Relaxed structures: SnTa on amorphous HfSiO4

The learned potential PET-MAD made the oxide and the electrode by melting and quenching. DFT then relaxed the atoms toward forces of 0.1 eV/Å.

A periodic stack of oxide and electrode (Hf19O76Si19Sn27Ta27), relaxed in r2SCAN:
168
Lattice="10.5 0 0 0 10.5 0 0 0 27.8185" pbc="T T T"
Si 0.497 1.016 0.437
O 2.867 8.499 0.453
O 7.968 6.699 0.588
Hf 10.008 7.71 0.773
O 5.891 8.52 0.905
O 0.346 5.979 1.061
O 6.576 4.255 1.412
O 4.614 6.04 1.442
Si 7.18 7.769 1.536
Hf 6.552 0.131 1.556
O 8.233 9.041 1.597
O 4.366 0.203 1.765
O 3.965 3.464 1.9
O 0.596 0.862 2.03
Hf 2.433 9.707 2.035
O 9.391 3.996 2.077
Si 5.068 4.637 2.053
O 0.467 8.842 2.11
Si 10.326 5.267 2.418
O 8.327 1 2.56
O 6.088 1.82 2.651
Hf 7.792 3.017 2.689
O 9.42 6.562 2.948
Hf 4.16 1.801 2.981
O 6.957 7.252 3.049
O 3.186 8.334 3.189
Hf 9.695 10.202 3.245
O 0.957 4.98 3.5
O 5.335 4.74 3.649
O 2.581 0.48 3.711
Si 8.323 7.221 3.98
O 8.809 8.707 4.276
O 7.779 3.693 4.477
Si 3.374 7.939 4.748
O 10.209 0.509 4.934
O 4.502 1.412 4.926
O 4.63 6.927 4.988
Si 4.806 5.316 5.081
Si 3.293 0.386 5.233
O 8.113 6.234 5.222
Hf 1.557 5.277 5.345
O 2.046 7.167 5.254
O 3.401 4.612 5.447
O 3.659 9.339 5.541
O 0.29 3.303 5.691
Si 7.562 4.769 5.677
O 6.01 4.918 6.096
O 2.279 0.948 6.349
Hf 0.421 1.371 6.514
O 8.463 4.258 6.914
Si 10.071 4.081 6.98
O 0.348 5.477 6.953
O 10.397 2.864 8.013
Sn 7.599 0.408 8.669
Sn 5.601 8.728 9.172
Sn 10.451 10.413 9.211
Sn 2.841 4.855 9.272
Sn 3.285 2.122 9.943
Ta 0.483 2.978 9.992
Sn 8.283 4.147 10.46
Sn 3.021 9.91 10.455
Ta 0.423 5.617 10.609
Ta 5.923 1.063 10.914
Ta 3.068 7.101 10.972
Ta 0.615 8.395 11.116
Ta 8.061 8.878 11.097
Ta 5.115 3.994 11.163
Ta 8.785 1.28 11.341
Sn 6.221 6.583 11.279
Ta 1.023 1.102 12.166
Ta 2.451 4.024 12.159
Ta 5.113 9.006 12.206
Ta 8.961 6.456 12.422
Sn 10.159 3.757 12.793
Ta 7.045 2.926 12.868
Ta 4.213 1.149 13.021
Ta 7.103 0.001 13.249
Ta 1.236 6.582 13.187
Ta 2.444 9.296 13.313
Ta 9.693 9.301 13.262
Ta 4.043 6.672 13.463
Sn 4.587 3.846 14.003
Ta 7.131 7.708 14.017
Ta 9.366 1.407 14.307
Ta 1.877 2.364 14.371
Sn 7.63 4.895 14.951
Ta 5.183 9.208 14.971
Ta 2.327 5.083 15.288
Sn 9.829 7.245 15.267
Sn 6.46 1.567 15.472
Ta 0.551 10.18 15.473
Sn 3.287 0.427 15.794
Ta 2.18 7.857 15.766
Ta 8.19 9.667 15.836
Sn 10.324 3.566 16.008
Sn 4.989 6.448 16.127
Sn 2.965 3.07 17.428
Sn 7.491 7.312 17.49
Sn 9.245 1.258 17.71
Sn 0.565 5.947 17.87
Sn 6.275 10.183 18.03
Sn 5.754 2.606 18.067
Sn 8.204 4.396 18.138
Sn 10.274 8.793 18.068
Sn 3.614 8.922 18.112
Sn 1.637 0.672 18.493
Sn 3.387 5.867 18.462
O 6.9 5.532 20.418
O 7.808 8.304 20.809
Si 7.555 6.753 21.217
O 5.345 9.869 21.179
O 3.555 5.312 21.733
O 6.205 3.135 21.808
Hf 5.496 5.05 21.966
O 8.923 6.234 21.959
O 2.81 9.389 22.069
O 8.937 2.625 22.203
Si 4.183 10.206 22.206
O 1.004 5.983 22.307
O 6.314 6.98 22.311
O -0.001 8.421 22.345
Hf 6.865 9.184 22.327
O 7.525 0.613 22.527
Si 7.351 2.293 22.504
O 3.877 1.244 22.596
O 1.893 3.485 22.65
Si 2.275 5.045 22.676
Si 10.211 6.866 22.653
O 0.823 0.833 23.133
Hf 1.36 9.369 23.364
O 4.984 9.514 23.584
Hf 9.527 1.536 23.716
Hf 2.502 2.018 23.782
O 5.345 4.921 23.903
O 7.875 8.411 23.968
O 7.441 2.529 24.143
O 2.58 5.419 24.255
O 10.016 6.882 24.34
O 2.009 8.06 24.744
O 2.93 0.064 24.872
O 10.48 2.65 25.02
Si 8.572 7.457 25.037
Si 4.513 10.051 25.061
O 3.358 3.005 25.216
O 0.365 9.964 25.337
O 8.547 0.585 25.4
O 5.469 0.73 25.491
Hf 4.321 4.717 25.501
O 8.022 6.11 25.675
Hf 1.37 6.297 25.677
Hf 6.898 1.96 26.005
O 4.26 8.906 26.187
Si 9.478 10.01 26.165
O 8.851 8.5 26.335
Si 10.124 3.374 26.441
O 0.236 4.841 26.354
O 5.889 3.636 26.455
Hf 2.15 9.273 26.478
O 8.498 3.421 26.725
O 3.068 6.075 26.69
O 5.605 6.132 26.658
O 0.747 7.812 27.006
Hf 7.223 5.09 27.163
O 0.273 2.477 27.639
O 9.835 10.471 27.684
O 1.899 0.334 27.775
O 6.971 1.023 27.811
Hf 4.396 7.285 27.774

A periodic stack of oxide and electrode (Hf19O76Si19Sn27Ta27), relaxed in r2SCAN:
168
Lattice="10.5 0 0 0 10.5 0 0 0 27.4034" pbc="T T T"
Hf 9.719 4.684 0.077
O 1.202 4.441 0.313
O 4.941 0.791 0.372
O 8.701 1.012 0.396
O 2.35 10.394 0.387
O 3.669 5.273 0.54
O 1.542 7.507 0.515
O 3.154 2.627 0.907
O 7.331 8.787 0.977
Hf 5.525 9.416 1
Si 2.589 4.191 1.052
Hf 0.991 9.338 1.252
O 9.692 3.11 1.638
Hf 8.416 7.287 1.589
Si 9.44 1.53 1.731
O 5.697 3.788 1.869
Hf 4.839 2.082 1.998
O 0.281 0.695 2.113
O 9.421 5.497 2.082
O 6.773 6.279 2.141
O 6.154 0.521 2.543
O 9.835 8.452 2.647
O 4.527 8.67 2.552
O 2.491 4.362 2.652
Si 6.258 4.951 2.887
O 8.539 1.42 3.092
O 2.217 9.796 3.175
Hf 9.4 4.148 3.568
O 7.466 4.187 3.632
Si 7.318 0.493 3.673
Si 3.535 8.96 3.744
O 4.083 1.992 3.822
O 7.811 9.47 3.949
O 5.094 5.319 3.977
Hf 1.162 0.772 4.141
O 0.847 2.843 4.096
Si 1.783 4.226 4.069
O 0.66 5.386 4.242
Si 9.336 8.918 4.153
O 2.924 7.679 4.539
O 10.21 10.147 4.715
O 4.275 9.874 4.89
O 6.834 1.214 5.024
O 9.341 7.625 5.111
O 2.91 4.286 5.206
Si 4.419 4.921 5.39
Hf 5.089 1.875 5.518
O 9.247 4.553 5.574
O 2.125 0.426 5.812
Hf 10.216 6.136 6.022
O 5.254 3.736 6.099
Si 2.955 7.282 6.135
O 4.203 6.245 6.313
Si 3.456 10.148 6.316
O 1.56 6.652 6.596
O 4.427 0.735 7.009
O 3.248 8.674 6.962
Sn 8.858 10.076 8.298
Sn 0.151 2.018 9.055
Sn 7.934 3.425 9.202
Sn 5.19 4.609 9.348
Sn 9.188 6.253 9.277
Sn 2.598 0.101 9.419
Sn 5.997 7.401 9.541
Sn 6.424 0.036 9.775
Sn 1.641 5.057 9.941
Sn 0.229 9.217 10.412
Sn 2.944 7.578 10.491
Sn 3.181 2.675 10.812
Ta 8.822 1.033 11.207
Ta 6.068 2.453 11.218
Ta 8.133 8.499 11.211
Ta 9.736 3.701 11.514
Ta 4.306 10.14 11.746
Ta 7.505 5.525 11.779
Ta 10.463 6.626 12.04
Ta 1.061 1.214 12.078
Ta 4.7 4.712 12.386
Sn 5.773 7.765 12.76
Ta 6.931 0.012 13.009
Ta 1.573 4.204 13.133
Ta 4.251 1.888 13.323
Sn 2.054 9.263 13.312
Ta 9.833 9.813 13.262
Ta 3.17 6.661 13.413
Ta 7.08 3.043 13.51
Ta 8.45 7.561 13.824
Ta 9.72 2.088 13.967
Ta 9.27 4.898 13.952
Ta 6.465 5.634 14.63
Ta 4.699 9.933 14.623
Ta 0.773 6.835 14.719
Sn 1.971 1.872 14.918
Ta 3.825 4.383 14.978
Ta 7.649 0.392 15.584
Ta 6.588 8.289 15.645
Ta 0.388 4.155 16.046
Sn 5.397 2.254 16.058
Sn 9.856 9.018 16.137
Ta 8.21 3.378 16.168
Sn 3.698 7.22 16.183
Ta 8.672 6.17 16.411
Sn 10.338 1.452 17.058
Sn 6.104 5.396 17.532
Sn 4.981 10.072 17.486
Sn 2.695 4.285 17.676
Sn 0.703 6.594 17.785
Sn 7.723 8.715 18.189
Sn 7.419 1.789 18.378
Sn 3.801 6.617 19.048
Sn 6.219 10.29 20.157
O 0.094 1.391 20.545
O 0.824 9.23 20.731
O 10.037 4.059 20.912
O 4.655 3.252 21.228
O 9.683 6.69 21.234
O 7.524 5.028 21.29
Si 0.251 0.05 21.438
Si 0.278 2.741 21.494
O 1.917 2.958 21.551
Si 9.096 5.221 21.617
O 9.337 9.818 22.003
Si 3.429 2.637 22.091
Hf 5.8 4.608 22.186
Hf 0.324 7.952 22.225
O 3.619 1.048 22.357
O 4.572 6.084 22.489
O 2.354 8.448 22.698
O 1.095 0.301 22.848
O 10.008 2.25 22.842
O 9.332 5.107 23.238
O 1.209 6.217 23.151
O 3.687 3.445 23.512
Hf 3.174 6.873 23.626
Hf 3.015 10.171 23.615
O 6.817 0.384 23.651
Hf 8.416 9.668 23.73
O 6.525 4.265 23.948
O 7.185 8.11 23.855
O 1.043 3.782 24.018
Si 0.252 5.152 24.01
O 10.017 8.314 24.146
O 4.481 8.467 24.192
Hf 0.532 1.888 24.53
Si 5.946 8.138 24.899
O 4.513 0.698 25.039
O 1.958 0.399 25.137
Si 6.126 0.517 25.095
O 9.284 0.487 25.089
Si 3.372 3.794 25.072
O 3.214 5.426 25.168
O 2.096 7.699 25.359
O 10.496 5.649 25.535
O 5.837 6.689 25.641
O 2.296 2.76 25.73
Hf 6.266 4.71 25.799
O 6.341 9.509 25.811
O 7.043 1.61 25.923
O 4.703 3.463 25.971
Hf 0.166 7.725 26.029
O 9.765 2.681 26.06
Si 8.648 1.488 26.247
Hf 3.239 1.186 26.669
O 7.821 4.352 26.871
Hf 3.156 6.9 26.939
O 10.275 9.294 27.149
O 4.407 8.301 27.243
O 9.248 6.755 27.286

A periodic stack of oxide and electrode (Hf19O76Si19Sn27Ta27), relaxed in r2SCAN:
168
Lattice="10.5 0 0 0 10.5 0 0 0 27.3458" pbc="T T T"
O 5.34 9.529 0.09
Hf 0.839 2.012 0.38
O 2.875 5.351 0.432
O 9.428 1.766 0.529
Hf 10.163 6.484 0.897
Si 1.916 9.111 0.952
O 7.81 9.758 0.976
O 5.005 7.143 1.242
O 1.044 7.797 1.24
Si 4.835 8.742 1.422
O 1.025 10.409 1.534
O 8.57 7.198 1.571
O 3.297 9.06 1.79
O 7.244 2.664 1.922
O 1.845 2.523 2.039
Hf 3.973 5.685 1.966
O 4.408 3.522 2.105
O 10.479 4.909 2.062
Si 5.991 3.416 2.62
Hf 7.906 8.696 2.725
O 5.763 9.19 2.667
Si 3.213 2.487 2.814
O 4.032 1.12 2.903
O 6.152 5.038 2.857
Si 0.341 10.342 3.106
O 9.76 9.172 3.209
O 10.088 1.24 3.37
O 2.857 6.319 3.412
Si 10.184 4.95 3.639
Hf 8.282 1.858 3.796
O 7.384 0.13 3.895
O 8.574 4.753 3.86
O 6.047 2.59 4.012
O 7.323 7.177 4.026
Hf 5.286 0.19 4.099
Si 7.175 5.607 4.13
O 1.58 10.108 4.107
O 0.292 6.347 4.215
O 3.016 3.203 4.256
O 0.388 3.739 4.466
Si 1.853 6.503 4.696
O 4.059 9.345 4.756
Si 2.525 9.415 5.245
Si 1.811 3.697 5.267
O 6.519 4.911 5.432
O 2.011 7.89 5.48
O 8.061 2.32 5.652
O 2.152 5.236 5.677
O 5.024 1.237 5.886
Hf 6.249 3.037 6.072
O 1.837 2.681 6.492
O 2.5 10.347 6.563
Hf 3.367 1.553 7.035
O 4.531 3.401 7.158
Sn 7.334 2.147 9.044
Sn 7.703 9.761 8.995
Ta 4.905 3.64 9.07
Sn 5.333 6.621 9.077
Sn 2.291 5.337 9.174
Sn 8.368 6.941 9.386
Sn 4.359 0.76 9.715
Sn 10.255 3.815 10.29
Sn 0.977 0.47 10.457
Ta 7.185 4.626 10.516
Sn 0.847 7.63 10.491
Ta 2.69 2.934 10.787
Ta 8.841 1.148 11.309
Ta 4.401 5.137 11.426
Ta 9.038 8.916 11.534
Ta 5.79 2.507 11.672
Ta 6.356 7.282 11.798
Sn 6.383 10.15 11.807
Sn 3.345 8.075 11.935
Ta 9.173 5.998 12.041
Ta 1.581 5.198 12.241
Ta 3.317 0.594 12.475
Ta 0.715 2.544 12.893
Sn 8.342 3.259 12.981
Ta 0.422 10.302 13.259
Ta 3.642 3.358 13.385
Ta 6.388 5.185 13.501
Ta 0.508 7.284 13.738
Ta 8.244 7.978 13.984
Ta 8.209 0.533 14.058
Ta 3.848 6.23 14.105
Ta 5.535 8.549 14.17
Sn 5.301 1.274 14.613
Ta 9.375 5.199 14.692
Sn 2.574 8.963 14.822
Ta 2.308 1.385 15.027
Sn 1.602 4.543 15.088
Ta 10.11 2.276 15.522
Ta 7.102 3.413 15.592
Ta 10.149 9.955 15.785
Ta 6.831 6.285 15.901
Ta 4.359 3.939 15.951
Sn 7.224 9.128 16.488
Sn 9.846 7.305 16.602
Sn 4.14 7.16 16.863
Sn 8.212 1.18 17.309
Sn 4.178 0.981 17.416
Sn 8.99 4.598 17.506
Sn 2.09 3.229 17.635
Sn 1.385 0.261 17.84
Sn 5.964 4.612 18.179
Sn 6.396 7.397 18.787
Sn 6.238 1.956 19.239
Sn 10.203 2.599 19.205
O 1.056 4.966 20.567
O 0.408 7.959 20.593
Si 0.437 6.393 21.05
O 9.364 6.054 21.189
O 8.581 9.267 21.234
O 5.914 9.497 21.226
O 3.227 10.485 21.233
Si 10.152 8.994 21.644
O 0.572 10.33 21.573
O 1.704 2.245 21.698
Si 4.38 9.483 21.845
O 3.909 7.95 21.885
Si 1.917 0.662 21.951
Si 7.217 8.796 21.982
O 6.608 4.335 22.176
Hf 1.271 4.091 22.445
O 7.14 7.199 22.374
O 9.326 3.391 22.504
O 1.353 6.449 22.467
O 3.229 4.698 22.568
Hf 8.239 5.281 22.572
O 7.71 1.263 23.087
O 10.005 8.338 23.132
Hf 4.976 3.996 23.232
O 5.243 2.104 23.306
Hf 3.399 6.788 23.415
O 4.551 10.059 23.353
Si 8.89 2.21 23.533
O 2.122 0.558 23.633
O 7.009 9.258 23.56
O 10.185 1.296 23.834
O 10.25 5.226 23.815
O 5.155 5.903 23.968
Hf 6.157 0.607 24.133
O 2.09 8.362 24.078
O 1.569 3.104 24.339
Hf 0.497 7.119 24.337
Si 1.112 1.548 24.513
Hf 6.496 7.408 24.484
O 7.844 5.813 24.564
O 2.184 5.94 24.904
O 4.535 8.062 24.884
O 8.487 2.892 25.027
Hf 3.285 9.622 25.078
O 4.221 3.661 25.251
O 4.405 0.879 25.541
Hf 9.273 4.735 25.646
O 1.13 1.008 26.006
O 7.133 0.491 26.051
Hf 2.402 4.388 26.113
O 7.206 8.299 26.099
O 10.152 6.557 26.186
Si 4.367 2.339 26.264
O 0.515 3.853 26.698
O 2.321 9.252 26.763
O 2.957 2.553 27.037
Si 6.944 9.624 26.987
O 5.708 2.577 27.094
Hf 7.732 2.426 27.158
O 8.199 4.362 27.209

A periodic stack of oxide and electrode (Hf19O76Si19Sn27Ta27), relaxed in r2SCAN:
168
Lattice="10.5 0 0 0 10.5 0 0 0 27.1969" pbc="T T T"
O 8.586 3.284 0.21
O 3.164 4.424 0.325
Si 10.152 3.011 0.437
O 10.346 1.396 0.584
O 9.047 7.989 0.659
O 2.723 0.902 0.782
O 5.923 3.578 0.835
Hf 4.191 2.651 0.895
O 1.06 5.988 0.954
Si 7.442 3.919 1.162
O 7.706 5.488 1.246
Hf 0.305 7.741 1.437
O 6.165 8.523 1.401
O 8.589 10.345 1.651
Si 9.989 0.516 1.89
O 0.168 3.599 1.879
O 3.267 6.639 1.919
O 0.797 9.917 1.943
Si 2.376 0.076 2.153
Hf 7.701 7.212 2.18
O 5.461 1.337 2.257
Hf 2.099 4.699 2.269
O 3.535 9.506 2.281
O 3.068 3.051 2.473
O 7.745 3.069 2.633
O 9.573 7.121 2.963
O 9.999 1.328 3.292
Si 6.429 2.174 3.278
Hf 5.255 9.538 3.337
Si 3.179 7.016 3.522
O 2.147 0.806 3.61
O 6.932 6.142 3.704
O 1.614 7.592 3.662
O 7.27 8.767 3.75
Hf 9.856 3.476 3.796
O 0.715 4.967 3.82
O 3.108 5.448 4.045
O 4.433 7.865 4.043
O 7.1 1.006 4.207
O 5.695 3.259 4.188
O 4.42 0.102 4.771
Hf 0.029 6.741 4.78
O 8.984 4.969 4.866
Si 3.081 0.952 5.04
O 9.772 9.23 4.961
O 0.617 2.765 5.149
Si 7.572 5.788 5.113
Si 8.179 8.805 5.106
Hf 0.176 0.684 5.158
O 3.403 2.472 5.493
O 8.376 7.23 5.629
Hf 2.19 4.364 5.705
Si 7.427 0.917 5.839
O 1.924 0.334 6.021
O 8.995 1.331 5.982
Hf 5.342 3.518 6.112
O 7.396 9.792 6.13
O 6.658 5.046 6.17
O 1.143 6.035 6.157
O 6.394 1.83 6.625
O 3.853 4.722 6.576
Sn 8.738 3.552 8.715
Sn 1.484 4.326 8.732
Sn 2.857 1.809 9.189
Sn 4.484 6.193 9.432
Sn 5.502 3.314 9.598
Sn 8.857 10.241 9.692
Sn 8.014 6.113 9.956
Sn 3.865 9.215 10.215
Ta 1.088 10.04 10.252
Ta 1.789 6.981 10.375
Ta 0.114 2.164 10.493
Ta 10.421 5.06 10.938
Ta 6.459 8.053 11.198
Sn 6.734 0.502 11.343
Ta 9.866 8.035 11.395
Ta 2.855 4.296 11.526
Ta 7.97 3.254 11.614
Ta 5.924 5.201 11.881
Ta 3.873 7.052 12.226
Sn 2.386 1.491 12.292
Ta 5.2 2.605 12.542
Ta 9.908 0.423 12.594
Ta 1.995 9.064 12.634
Ta 8.554 6.067 12.932
Ta 4.737 9.9 13.087
Ta 10.215 3.351 13.168
Ta 1.41 5.918 13.265
Ta 7.791 9.151 13.433
Ta 6.021 7.175 13.913
Ta 7.476 1.472 14.045
Ta 4.127 4.892 14.099
Sn 10.34 8.009 14.215
Ta 7.287 4.156 14.439
Ta 1.888 3.339 14.86
Ta 3.406 8.146 14.865
Sn 1.427 0.274 14.958
Sn 4.477 1.856 15.069
Ta 9.92 5.227 15.361
Ta 9.627 2.374 15.685
Ta 8.087 7.323 15.803
Sn 5.89 9.469 15.889
Sn 8.961 10.101 16.102
Sn 2.123 5.926 16.163
Sn 5.562 5.976 16.39
Sn 6.624 1.795 17.136
Sn 8.018 4.454 17.511
Sn 3.89 3.651 17.557
Sn 2.22 9.013 17.561
Sn 1.646 1.565 17.683
Sn 10.184 7.376 17.762
Sn 0.509 4.268 18.067
Sn 9.246 1.569 18.578
Sn 3.891 6.825 18.703
Sn 7.161 7.173 18.735
O 9.879 9.227 20.329
O 7.538 0.022 20.887
O 6.028 2.163 20.902
O 4.13 4.015 20.979
Si 9.036 10.237 21.327
O 10.342 6.772 21.582
Si 10.448 8.342 21.625
Si 6.384 0.819 21.716
Si 5.472 3.477 21.687
O 1.057 4.156 21.708
O 5.101 10.318 21.809
O 9.924 0.88 21.998
O 6.658 4.535 21.983
O 1.201 9.11 22.239
O 2.402 1.587 22.376
Hf 2.761 3.534 22.401
O 9.078 8.966 22.517
O 2.582 5.995 22.76
Hf 0.545 5.529 22.995
O 3.926 8.285 23.047
Hf 1.039 0.476 23.095
O 6.897 1.157 23.207
O 4.873 3.078 23.204
Si 5.005 9.476 23.192
O 6.444 8.84 23.513
Si 3.61 6.824 23.652
Hf 6.628 5.056 23.884
O 9.986 4.216 24.113
O 4.918 6.024 24.08
O 8.045 6.368 24.131
O 1.99 4.012 24.293
Hf 8.158 8.285 24.252
O 4.521 0.042 24.363
O 0.273 7.369 24.403
O 0.635 1.717 24.633
Hf 5.959 1.858 24.834
Si 0.613 3.316 24.849
O 1.799 9.716 24.859
O 6.775 3.592 25.135
O 2.776 7.157 25.095
Si 1.383 8.156 25.23
O 9.177 9.553 25.442
Hf 3.299 0.138 26.003
O 4.226 1.912 26.134
O 6.847 8.391 26.139
O 6.902 0.795 26.239
O 0.563 3.572 26.465
O 4.35 9.245 26.787
O 1.455 8.137 26.877
Hf 8.028 9.878 26.936
O 4.916 6.725 26.98
Hf 2.988 6.334 27.11
Si 5.539 8.187 27.091

A periodic stack of oxide and electrode (Hf19O76Si19Sn27Ta27), relaxed in r2SCAN:
168
Lattice="10.5 0 0 0 10.5 0 0 0 27.9522" pbc="T T T"
Hf 8.128 6.057 0.106
O 1.134 9.948 0.239
O 9.653 2.893 0.422
O 3.983 8.493 0.477
O 6.704 4.783 0.589
Si 5.437 3.877 0.987
O 3.977 4.703 1.151
O 9.055 0.049 1.3
Hf 0.619 6.749 1.538
O 7.222 7.344 1.579
O 2.717 6.672 1.811
Hf 7.471 9.313 1.768
Si 1.389 10.011 1.839
O 5.662 10.002 1.91
O 9.391 5.823 1.976
Si 4.263 9.175 1.952
Hf 9.525 1.897 2.052
O 1.348 4.623 2.291
O 0.516 8.711 2.34
O 2.923 9.994 2.312
Si 2.894 5.137 2.36
O 0.808 0.9 2.488
O 5.658 3.298 2.467
O 7.756 1.829 2.898
O 4.475 8.079 3.107
Si 6.885 3.052 3.521
Hf 7.658 6.46 3.5
O 8.419 8.597 3.478
O 7.836 4.394 3.581
O 10.27 2.811 3.748
O 0.857 6.689 3.654
O 3.53 4.972 3.823
Hf 10.377 4.883 3.932
Hf 10.258 8.228 4.36
Hf 1.228 1.546 4.505
O 3.118 1.924 4.596
O 1.221 9.926 4.587
O 9.206 6.406 4.747
O 6.22 6.602 4.756
O 6.208 2.653 4.921
Hf 4.562 7.571 4.969
O 1.315 4.462 5.233
Si 2.823 5.054 5.361
O 3.012 6.611 5.72
Hf 4.505 2.423 5.858
O 4.753 9.25 5.898
O 0.682 1.031 6.34
O 3.728 4.133 6.316
O 10.422 8.766 6.286
Si 1.033 9.936 6.276
O 2.425 9.616 7.016
O 4.358 1.011 7.22
Si 4.019 9.913 7.182
Sn 8.322 4.76 8.434
O 4.65 9.345 8.54
Sn 7.805 9.153 8.823
Sn 10.32 6.737 9.106
Sn 5.497 5.381 9.395
Sn 9.153 1.517 9.724
Sn 1.554 3.039 9.673
Ta 5.129 0.496 9.807
Ta 5.249 8.162 10.237
Sn 2.137 0.29 10.269
Sn 2.41 7.887 10.505
Ta 10.178 9.353 10.552
Ta 7.216 3.398 10.722
Ta 7.811 6.947 10.74
Ta 9.857 4.24 11.257
Ta 7.166 10.49 11.417
Sn 2.441 4.803 11.984
Ta 0.283 6.751 12.007
Ta 4.251 9.858 12.069
Sn 5.042 2.101 12.162
Ta 5.399 5.133 12.235
Ta 1.996 2.027 12.606
Sn 9.664 1.184 12.868
Ta 6.119 7.828 12.903
Ta 1.248 9.538 12.926
Sn 8.859 8.624 12.952
Ta 8.242 5.749 13.147
Ta 3.21 7.458 13.336
Ta 7.485 3.085 13.452
Ta 0.118 3.868 13.97
Ta 6.951 0.003 14.21
Ta 3.734 3.222 14.458
Ta 3.964 0.436 14.648
Ta 0.079 7.047 14.737
Ta 5.622 5.513 14.914
Ta 1.218 1.36 15.119
Sn 2.384 5.538 15.237
Ta 7.784 7.551 15.396
Ta 9.722 9.795 15.446
Ta 8.973 1.955 15.599
Sn 5.068 8.363 15.575
Ta 8.335 4.715 15.697
Sn 1.952 9.054 15.694
Sn 6.053 2.302 15.908
Sn 0.362 3.916 17.038
Sn 7.536 10.087 17.199
Sn 3.116 1.732 17.364
Sn 3.983 4.547 17.538
Sn 9.642 7.01 17.489
Sn 6.639 6.013 17.791
Sn 0.042 0.906 17.912
Sn 2.015 6.78 18.039
Sn 3.862 9.325 18.015
Sn 7.939 3.115 18.19
Sn 5.738 1.192 18.967
O 8.161 8.24 20.321
O 4.876 6.694 20.817
Hf 6.858 6.79 20.787
O 10.041 10.159 20.839
O 7.722 5.074 21.127
Si 9.092 8.981 21.403
O 1.565 2.145 21.582
O 9.102 2.826 21.844
Hf 10.335 1.306 21.852
O 4.158 1.521 21.94
O 3.404 4.093 21.868
Hf 3.634 6.018 22.104
O 1.821 6.734 22.12
Si 2.977 2.582 22.188
Si 8.737 4.371 22.161
O 10.116 5.227 22.218
O 9.977 7.899 22.235
O 8.155 9.797 22.497
Si 0.319 6.608 22.692
O 6.906 7.532 22.655
Si 7.024 8.974 23.338
O 5.618 9.794 23.332
O 0.129 0.538 23.641
O 7.997 4.414 23.626
Hf 4.997 1.078 23.675
O 6.622 2.105 23.658
O 4.617 6.348 23.796
O 2.95 2.409 23.886
O 0.4 6.54 24.32
Si 7.048 3.43 24.478
O 5.624 4.117 24.891
O 2.98 4.794 24.882
O 7.543 8.945 24.898
Si 4.544 5.324 25.022
Si 0.542 0.025 25.087
Si 2.354 3.325 25.12
O 0.759 3.366 25.194
O 2.134 10.456 25.313
O 10.47 9.03 25.648
O 4.675 1.039 25.713
O 7.907 3.011 25.79
O 10.178 0.915 26.234
Hf 0.481 7.01 26.165
O 5.261 8.873 26.187
Si 6.826 8.557 26.292
Hf 9.712 3.266 26.439
O 2.417 7.853 26.389
O 2.928 2.823 26.549
O 4.648 5.868 26.532
Hf 3.493 9.673 26.593
O 7.204 7.035 26.668
O 9.535 5.286 26.754
Si 4.148 1.87 27.023
O 7.62 9.406 27.519
Hf 9.731 9.805 27.45
O 1.442 5.978 27.7
Hf 3.358 6.662 27.74
O 5.241 2.756 27.805
O 3.611 0.653 27.919
O 9.878 7.704 27.912
